Relaxed surfaces of TlReO3 (C2/c)

Miller indices refer to the conventional cell with roughly a = 14.6 Å, b = 5.6 Å, c = 7.5 Å, beta = 96.3°. A slab's termination, or an adsorbate's site, needn't be the most stable one. Unless it was free, the lattice is the bulk crystal's, which may come from another functional.

A (100) slab (24 O, 8 Re and 8 Tl atoms), relaxed in r2SCAN:
40
Lattice="5.5911 0 0 0 7.5309 0 0 0 27.5154" pbc="T T F"
Tl 1.02 0.695 7.269
Tl 4.571 4.46 7.269
O 2.797 2.58 8.488
O 2.794 6.345 8.488
O 0 2.579 8.757
O 0 6.345 8.757
O 1.491 0.697 10.025
O 4.083 0.697 10.033
Re 4.031 2.549 10.032
Re 1.561 2.61 10.03
O 1.508 4.462 10.033
O 4.1 4.462 10.025
Re 1.56 6.315 10.032
Re 4.03 6.376 10.03
O 0 2.582 11.313
O 0 6.347 11.313
O 2.795 2.577 11.57
O 2.796 6.342 11.57
Tl 0.903 0.721 12.806
Tl 4.688 4.486 12.806
Tl 3.698 0.087 14.71
Tl 1.893 3.852 14.71
O 0.001 1.996 15.945
O -0.001 5.762 15.945
O 2.795 1.991 16.202
O 2.796 5.757 16.202
O 1.287 0.111 17.483
O 4.287 0.111 17.49
Re 1.234 1.963 17.485
Re 4.356 2.024 17.483
O 1.304 3.876 17.49
O 4.304 3.876 17.483
Re 4.357 5.728 17.485
Re 1.235 5.789 17.483
O 2.795 1.994 18.759
O 2.796 5.759 18.759
O 5.59 1.993 19.027
O 0.002 5.758 19.027
Tl 3.815 0.113 20.247
Tl 1.776 3.878 20.247
